Relaxed structures: Y3LuS4Te2

The Y and Lu atoms of Y3LuS4Te2 were arranged in different patterns on the sites that they share. All patterns used one cell of 20 atoms with 8 of these sites, and the atoms and the lattice relaxed.

Y3LuS4Te2 (P1), C2 order, relaxed in r2SCAN (VASP):
20
Lattice="-2.0842 -2.6653 6.6971 8.3372 -0.0003 0 -2.0845 7.9964 6.6971" pbc="T T T"
Y 0 -0.001 2.217
Y 4.168 0 2.24
S -0.026 2.664 2.731
S 4.194 2.667 2.732
S 2.078 -0.022 3.997
S 6.258 0.021 3.996
Lu 6.255 2.665 4.442
Y 2.084 2.665 4.473
Te 0.025 -2.632 6.677
Te -0.025 2.634 6.678
Te 4.193 2.699 6.677
Te 4.143 7.965 6.678
Y -2.085 2.666 8.937
Y 2.084 2.665 8.914
S -2.059 5.332 9.429
S 2.058 5.329 9.428
S 4.163 2.644 10.694
S 0.005 2.687 10.694
Lu 0.002 5.33 11.139
Y 4.168 5.331 11.171

Y3LuS4Te2 (P1), C2 order, relaxed in PBEsol (VASP):
20
Lattice="-2.057 -2.6485 6.5863 8.2241 0.001 -0.0008 -2.0557 7.9378 6.5836" pbc="T T T"
Y 0 -0.001 2.192
Y 4.112 0 2.219
S -0.028 2.644 2.652
S 4.138 2.647 2.652
S 2.05 -0.021 3.964
S 6.175 0.021 3.963
Y 2.055 2.646 4.381
Lu 6.168 2.648 4.353
Te 0.024 -2.582 6.567
Te -0.025 2.577 6.565
Te 4.137 2.711 6.565
Te 4.087 7.871 6.564
Y -2.056 2.644 8.804
Y 2.056 2.644 8.776
S -2.03 5.291 9.237
S 2.028 5.289 9.236
S 4.106 2.624 10.548
S 0.007 2.665 10.549
Lu -0.001 5.292 10.939
Y 4.111 5.292 10.966

Y3LuS4Te2 (P1), Cm order, relaxed in r2SCAN (VASP):
20
Lattice="-2.0842 -2.6655 6.6988 8.3377 0.001 0.0001 -2.0846 7.9944 6.6984" pbc="T T T"
Y 0.022 0.021 2.197
Y 4.162 0.022 2.221
S 0.047 2.686 2.71
S 4.137 2.686 2.717
S 2.085 0.02 4.002
S 6.268 0.022 3.951
Lu 2.093 2.684 4.431
Y 6.261 2.687 4.448
Te 0.03 -2.643 6.655
Te 4.155 -2.643 6.664
Te 0.03 2.687 6.655
Te 4.154 2.687 6.663
Y -2.062 2.685 8.896
Y 2.078 2.686 8.919
S -2.037 5.35 9.408
S 2.052 5.351 9.416
S 4.184 2.687 10.65
S 0 2.685 10.7
Lu 0.008 5.348 11.13
Y 4.176 5.352 11.146

Y3LuS4Te2 (P1), Cm order, relaxed in PBEsol (VASP):
20
Lattice="-2.0557 -2.6464 6.5909 8.2226 0.0008 -0.0003 -2.0564 7.9377 6.5906" pbc="T T T"
Y 0.022 0.021 2.173
Y 4.105 0.021 2.201
S 0.046 2.667 2.634
S 4.079 2.667 2.641
S 6.184 0.021 3.92
S 2.055 0.021 3.97
Lu 2.062 2.666 4.347
Y 6.174 2.667 4.361
Te 0.03 -2.626 6.548
Te 0.03 2.666 6.548
Te 4.096 -2.624 6.556
Te 4.096 2.668 6.556
Y -2.034 2.666 8.764
Y 2.049 2.667 8.792
S -2.01 5.312 9.225
S 2.023 5.313 9.232
S 4.128 2.667 10.51
S -0.001 2.666 10.56
Lu 0.006 5.312 10.937
Y 4.118 5.313 10.951

Y3LuS4Te2 (P-1), P-1 order with 43% unlike pairs, relaxed in PBEsol (VASP):
{"group": "P-1", "cell": {"a": 7.391, "b": 8.223, "c": 10.521, "alpha": 78.73, "beta": 69.98, "gamma": 73.84}, "sites": [["Lu", "2i", 0.2484, 0.3347, 0.9166], ["S", "2i", 0.0486, 0.645, 0.8524], ["S", "2i", 0.0541, 0.1535, 0.8516], ["S", "2i", 0.45, 0.8491, 0.6501], ["S", "2i", 0.4512, 0.3497, 0.6533], ["Te", "1b", 0, 0, 0.5], ["Te", "1d", 0.5, 0, 0], ["Te", "1e", 0.5, 0.5, 0], ["Te", "1g", 0, 0.5, 0.5], ["Y", "2i", 0.2481, 0.833, 0.9166], ["Y", "2i", 0.2515, 0.6651, 0.5845], ["Y", "2i", 0.2522, 0.1665, 0.5848]]}

Y3LuS4Te2 (P-1), P-1 order with 36% unlike pairs, relaxed in r2SCAN (VASP):
{"group": "P-1", "cell": {"a": 7.502, "b": 8.338, "c": 10.638, "alpha": 78.7, "beta": 69.55, "gamma": 73.87}, "sites": [["Lu", "2i", 0.2472, 0.5832, 0.9162], ["S", "2i", 0.0527, 0.4015, 0.8538], ["S", "2i", 0.0572, 0.8944, 0.8528], ["S", "2i", 0.4464, 0.1018, 0.6492], ["S", "2i", 0.4469, 0.5996, 0.6518], ["Te", "2i", 0.0033, 0.7504, 0.4962], ["Te", "2i", 0.4971, 0.7444, 0.0023], ["Y", "2i", 0.2497, 0.4174, 0.584], ["Y", "2i", 0.2504, 0.9155, 0.5843], ["Y", "2i", 0.2525, 0.0832, 0.9182]]}

Y3LuS4Te2 (P-1), P-1 order with 36% unlike pairs, relaxed in PBEsol (VASP):
{"group": "P-1", "cell": {"a": 7.389, "b": 8.219, "c": 10.517, "alpha": 78.73, "beta": 70.0, "gamma": 73.85}, "sites": [["Lu", "2i", 0.2452, 0.5839, 0.9157], ["S", "2i", 0.0488, 0.4028, 0.8523], ["S", "2i", 0.0532, 0.8959, 0.8515], ["S", "2i", 0.4505, 0.1002, 0.6505], ["S", "2i", 0.4509, 0.5984, 0.6532], ["Te", "2i", 0.0068, 0.7504, 0.4926], ["Te", "2i", 0.4948, 0.7442, 0.0046], ["Y", "2i", 0.2511, 0.0837, 0.9177], ["Y", "2i", 0.2517, 0.4167, 0.5845], ["Y", "2i", 0.2522, 0.9149, 0.5848]]}
